Relaxed structures: Fd-3m Lu2Ti2O7(100) on Fm-3m RbI(100)

1 cell of Lu2Ti2O7(100) on 2 of RbI(100), with [01-1] along [001]; the film is strained by +4.1% and +4.1% in the plane and −2.4% along its normal. The learned potential PET-MAD placed the film on the substrate, for up to three pairs of terminations. DFT then relaxed up to 6 Å on each side of the interface, with the rest of the substrate held and the rest of the film rigid, and the same atoms of each slab alone.

The interface (10 I, 16 Lu, 56 O, 10 Rb and 16 Ti atoms), relaxed in r2SCAN+rVV10:
108
Lattice="5.1726 5.1726 0 -5.1726 5.1726 0 0 0 50.4" pbc="T T F"
I -2.587 2.59 6.646
I 2.586 2.59 6.646
Rb 0.001 0.005 6.67
Rb 0.001 5.177 6.67
Rb -2.576 2.596 10.308
Rb 2.597 2.596 10.308
I -0.005 5.175 10.316
I 5.168 5.175 10.316
Rb 0 0 13.973
I -2.586 2.586 13.973
I 2.586 2.586 13.973
Rb 0 5.173 13.973
I -0.139 5.102 17.416
Rb 2.609 2.8 17.709
Rb 2.563 7.47 17.663
I -4.939 5.154 17.823
Rb -1.997 5.167 20.336
I 1.165 7.044 21.325
I 1.939 3.093 21.408
O -1.358 3.922 22.488
Rb 5.022 5.145 22.461
Ti -2.228 2.871 23.667
Lu 0.26 4.802 23.653
O 3.02 6.205 24.192
O -3.651 3.678 24.414
O 1.084 1.342 24.618
O -0.657 6.311 24.756
O -1.002 3.509 24.896
O 1.628 4.097 25.159
Lu -2.509 5.429 25.544
Ti 2.912 5.32 25.827
Ti 0.505 2.493 25.862
Lu 0.334 7.761 26.006
O 3.875 3.887 26.698
O -0.794 1.344 26.76
O 1.756 6.299 26.847
O -3.306 6.959 27.015
O -3.382 4.066 27.063
O -0.165 3.912 27.211
O -0.705 6.71 27.683
Lu -1.939 2.829 28.171
Ti 0.514 5.26 28.273
Lu -4.446 5.445 28.34
Ti -1.968 7.96 28.26
O 1.882 4.114 29.051
O -0.71 1.529 29.463
O -0.691 4.561 29.475
O -2.847 6.698 29.453
O 1.433 6.723 29.455
O -0.717 8.84 29.474
O -3.287 4.122 29.871
Lu 0.585 2.814 30.68
Ti -2.075 5.366 30.669
Lu 3.153 5.413 30.667
Ti 0.526 7.941 30.687
O -0.702 6.709 31.48
O -1.155 4.139 31.895
O 1.874 4.114 31.888
O -3.306 6.255 31.876
O 1.898 7.149 31.876
O -0.26 9.279 31.901
O -0.705 1.526 32.305
Ti -2.046 2.851 33.114
Ti -4.652 5.424 33.092
Lu 0.564 5.405 33.085
Lu -2.017 7.996 33.116
O -3.29 4.114 33.901
O 1.433 1.55 34.305
O -0.717 3.668 34.324
O 4.482 4.561 34.325
O -0.71 6.701 34.314
O 2.326 6.698 34.303
O 1.885 4.122 34.722
Ti 0.526 2.769 35.537
Lu -2.02 5.413 35.518
Ti 3.097 5.366 35.52
Lu 0.585 7.987 35.53
O -0.702 1.536 36.33
O 1.898 1.977 36.726
O -3.299 4.114 36.739
O 4.018 4.139 36.746
O 1.867 6.255 36.727
O -0.26 4.106 36.751
O -0.705 6.699 37.155
Lu -1.997 2.695 37.851
Ti -1.844 8.04 37.929
Ti 0.629 5.343 37.968
Lu -4.613 5.356 38.029
O 1.864 4.102 38.516
O -0.466 8.71 38.958
O -0.625 1.654 39.189
O 1.674 6.727 39.196
O -2.822 6.882 39.402
O -3.08 4.277 39.479
O -0.458 4.732 39.534
Lu 0.819 3.092 40.289
Ti 0.954 8.091 40.301
Ti -1.894 5.701 40.419
Lu 3.192 6.036 40.784
O -0.587 6.94 41.011
O -0.12 9.621 41.231
O 2.265 4.153 41.524
O 2.045 7.626 41.611
O -0.199 1.829 41.917
O -2.721 5.891 42.116
Lu -1.366 8.313 42.433
Ti -4.565 5.507 42.529
O -0.286 9.699 43.729

The strained slab of Fd-3m Lu2Ti2O7(100) alone (16 Lu, 56 O and 16 Ti atoms), relaxed in r2SCAN+rVV10:
88
Lattice="5.1726 5.1726 0 -5.1726 5.1726 0 0 0 34.56" pbc="T T F"
O -1.173 3.736 6.696
Ti -2.146 2.818 7.885
Lu 0.207 4.766 7.975
O 2.73 6.148 8.296
O 1.545 8.792 8.534
O 0.983 1.356 8.793
O -0.753 6.292 8.932
O -1.068 3.531 9.175
O 1.6 4.013 9.374
Lu -2.636 5.379 9.654
Ti 2.872 5.299 9.971
Ti 0.481 2.446 10.093
Lu 0.308 7.751 10.14
O -0.875 1.313 10.927
O 3.836 3.853 10.853
O 1.693 6.24 10.988
O -3.434 4.026 11.229
O -3.336 6.885 11.2
O -0.163 3.87 11.432
O -0.696 6.72 11.878
Lu -1.953 2.832 12.362
Ti -1.959 7.944 12.424
Ti 0.521 5.244 12.453
Lu -4.452 5.409 12.549
O 1.878 4.112 13.232
O -0.715 1.527 13.645
O -2.851 6.696 13.634
O 1.428 6.721 13.636
O -0.695 4.559 13.656
O -0.722 8.838 13.655
O -3.292 4.12 14.052
Lu 3.149 5.411 14.848
Lu 0.58 2.812 14.861
Ti -2.08 5.364 14.85
Ti 0.521 7.939 14.868
O -0.707 6.707 15.661
O -1.159 4.137 16.076
O 1.87 4.112 16.07
O -3.31 6.253 16.058
O 1.894 7.148 16.057
O -0.264 9.277 16.082
O -0.709 1.524 16.486
Ti -2.051 2.849 17.295
Ti -4.656 5.422 17.273
Lu 0.559 5.403 17.266
Lu -2.021 7.995 17.297
O -3.295 4.112 18.082
O 1.428 1.548 18.486
O -0.722 3.666 18.505
O 4.478 4.559 18.506
O -0.715 6.699 18.495
O 2.321 6.696 18.484
O 1.881 4.12 18.903
Ti 0.521 2.767 19.718
Lu -2.024 5.411 19.699
Ti 3.093 5.364 19.701
Lu 0.58 7.985 19.711
O -0.707 1.534 20.511
O 1.894 1.975 20.907
O -3.303 4.113 20.92
O -0.264 4.104 20.932
O 4.013 4.137 20.927
O 1.862 6.253 20.908
O -0.709 6.697 21.336
Lu -2.002 2.694 22.032
Ti 0.625 5.341 22.149
Ti -1.848 8.038 22.11
Lu -4.617 5.354 22.21
O 1.86 4.1 22.698
O -0.471 8.708 23.139
O -0.63 1.653 23.37
O 1.67 6.725 23.377
O -2.827 6.88 23.583
O -3.084 4.275 23.66
O -0.463 4.73 23.716
Lu 0.815 3.09 24.47
Ti 0.95 8.09 24.482
Ti -1.898 5.699 24.6
Lu 3.188 6.034 24.965
O -0.591 6.938 25.192
O -0.124 9.62 25.412
O 2.261 4.151 25.705
O 2.041 7.624 25.792
O -0.204 1.827 26.098
O -2.725 5.889 26.297
Lu -1.371 8.312 26.614
Ti -4.57 5.505 26.71
O -0.29 9.697 27.91

The interface (10 I, 16 Lu, 56 O, 10 Rb and 16 Ti atoms), relaxed in r2SCAN+rVV10:
108
Lattice="5.1726 5.1726 0 -5.1726 5.1726 0 0 0 51.2" pbc="T T F"
Rb 0.001 0.005 6.538
I -2.587 2.59 6.514
I 2.586 2.59 6.514
Rb 0.001 5.177 6.538
Rb -2.576 2.596 10.177
Rb 2.597 2.596 10.177
I -0.005 5.175 10.184
I 5.168 5.175 10.184
Rb 0 0 13.842
I -2.586 2.586 13.842
I 2.586 2.586 13.842
Rb 0 5.173 13.842
I -0.039 5.309 17.442
Rb 2.54 2.711 17.453
Rb -2.515 2.617 17.552
I -5.112 5.191 17.566
I 2.358 2.974 20.98
Rb -0.168 5.557 21.029
Rb -5.057 5.14 21.248
I -2.338 2.576 21.452
O -1.942 5.482 23.308
O 0.226 7.805 23.722
Lu -3.126 3.733 24.293
Ti -0.862 6.481 24.343
O 0.852 5.777 25.217
O -1.929 7.506 25.497
O -4.441 4.749 25.635
O -1.566 4.899 25.647
O -2.375 2.465 26.019
Lu -3.207 6.141 26.628
Ti 1.568 6.198 26.716
Lu -0.805 8.895 26.723
Ti -1.145 3.666 26.882
O 3.07 5.315 27.56
O -0.009 2.23 27.72
O 0.353 4.856 27.705
O 0.62 7.505 27.754
O -2.327 4.506 27.989
O -2.231 7.513 28.044
O 0.244 9.973 28.551
Ti 4.17 6.037 29.043
Lu 1.416 3.384 29.084
Lu -0.884 6.255 29.084
Ti 1.57 8.716 29.237
O 2.824 7.418 29.906
O 0.225 1.8 30.329
O 0.232 4.833 30.318
O 3.268 4.83 30.308
O -2.798 4.855 30.31
O 0.251 7.866 30.33
O -2.345 7.427 30.726
Lu -1.077 3.545 31.522
Ti -3.705 6.073 31.542
Lu 1.527 6.119 31.535
Ti -1.133 8.67 31.524
O 0.24 10.013 32.335
O 2.809 4.387 32.731
O -2.332 5.282 32.731
O 2.816 7.419 32.743
O 0.683 2.238 32.756
O -0.213 7.444 32.75
O 0.237 4.831 33.16
Ti 1.463 3.556 33.947
Lu 1.506 8.71 33.94
Lu 4.098 6.128 33.971
Ti -1.104 6.156 33.969
O -2.348 7.418 34.756
O 0.251 2.693 35.18
O -1.905 4.83 35.158
O 2.375 4.855 35.16
O 0.225 6.972 35.179
O 0.232 10.006 35.169
O 2.828 7.427 35.577
Ti -1.133 3.498 36.375
Lu -3.646 6.119 36.385
Ti 1.468 6.073 36.392
Lu -1.077 8.718 36.373
O 0.24 4.841 37.185
O -0.213 2.271 37.601
O -2.364 4.387 37.582
O 2.84 5.282 37.581
O -2.356 7.419 37.594
O 0.683 7.411 37.606
O 0.237 10.004 38.01
Ti 4.122 6.083 38.677
Lu 1.415 3.408 38.82
Lu -0.959 6.196 38.841
Ti 1.57 8.596 38.879
O 2.866 7.429 39.352
O 0.131 4.717 39.942
O 3.139 4.833 39.946
O 0.158 1.842 40.177
O -2.356 7.326 40.224
O 0.263 7.714 40.195
O -2.807 4.613 40.35
Ti -1.174 8.813 41.022
Lu -1.248 3.282 41.218
Ti -3.703 6.055 41.211
Lu 1.488 5.593 41.404
O 0.034 10.023 41.914
O 2.774 3.992 42.291
O 2.857 6.936 42.347
O 0.182 4.251 42.553
O -3.195 6.718 42.719
Lu 3.887 5.638 43.642
Ti 1.29 3.197 43.692
O 0 2.059 44.325
O 2.308 4.341 44.656

The strained slab of Fd-3m Lu2Ti2O7(100) alone (16 Lu, 56 O and 16 Ti atoms), relaxed in r2SCAN+rVV10:
88
Lattice="5.1726 5.1726 0 -5.1726 5.1726 0 0 0 34.56" pbc="T T F"
O -1.89 5.425 6.618
O 0.407 7.725 7.006
Lu -3.156 3.82 7.634
Ti -0.741 6.413 7.593
O 0.92 5.687 8.533
O -1.78 7.492 8.762
O -4.422 4.804 8.963
O -1.527 4.91 8.964
O -2.39 2.496 9.332
Lu -3.108 6.183 9.894
Ti 1.578 6.192 10.036
Lu -0.778 8.915 10.048
Ti -1.154 3.668 10.208
O 3.079 5.334 10.869
O 0.358 4.881 11.037
O -0.027 2.261 11.055
O 0.63 7.522 11.071
O -2.328 4.544 11.299
O -2.223 7.549 11.336
O 0.233 9.982 11.887
Lu 1.413 3.402 12.403
Ti 4.174 6.06 12.368
Lu -0.879 6.275 12.403
Ti 1.568 8.735 12.554
O 2.823 7.437 13.225
O 0.223 1.818 13.648
O 3.266 4.849 13.627
O -2.799 4.874 13.628
O 0.23 4.852 13.637
O 0.25 7.884 13.649
O -2.347 7.446 14.045
Lu -1.079 3.564 14.841
Ti -1.135 8.689 14.843
Ti -3.707 6.092 14.861
Lu 1.525 6.138 14.854
O 0.238 10.032 15.654
O -2.334 5.3 16.05
O 0.681 2.257 16.075
O 2.807 4.406 16.05
O 2.815 7.438 16.062
O -0.214 7.462 16.069
O 0.235 4.85 16.479
Ti 1.461 3.574 17.265
Lu 4.097 6.147 17.29
Ti -1.106 6.175 17.288
Lu 1.504 8.728 17.259
O -2.35 7.437 18.075
O 0.25 2.712 18.499
O -1.906 4.849 18.477
O 2.373 4.874 18.479
O 0.223 6.991 18.498
O 0.23 10.024 18.488
O 2.826 7.446 18.895
Ti -1.135 3.516 19.693
Lu -3.648 6.138 19.704
Ti 1.466 6.092 19.711
Lu -1.079 8.736 19.692
O 0.238 4.859 20.504
O -0.214 2.289 20.92
O -2.365 4.406 20.901
O 2.838 5.3 20.9
O -2.358 7.438 20.913
O 0.681 7.429 20.925
O 0.235 10.022 21.329
Ti 4.121 6.102 21.996
Lu 1.413 3.427 22.139
Lu -0.961 6.214 22.16
Ti 1.568 8.614 22.198
O 2.864 7.447 22.671
O 0.13 4.736 23.261
O 3.137 4.852 23.265
O 0.156 1.861 23.496
O -2.358 7.344 23.543
O 0.261 7.733 23.514
O -2.808 4.631 23.669
Ti -1.176 8.831 24.341
Lu -1.25 3.3 24.537
Ti -3.705 6.074 24.53
Lu 1.486 5.612 24.723
O 0.032 10.042 25.233
O 2.773 4.01 25.61
O 2.855 6.954 25.666
O 0.18 4.269 25.872
O -3.197 6.737 26.038
Ti 1.288 3.216 27.011
Lu 3.886 5.656 26.961
O -0.002 2.077 27.644
O 2.306 4.36 27.974
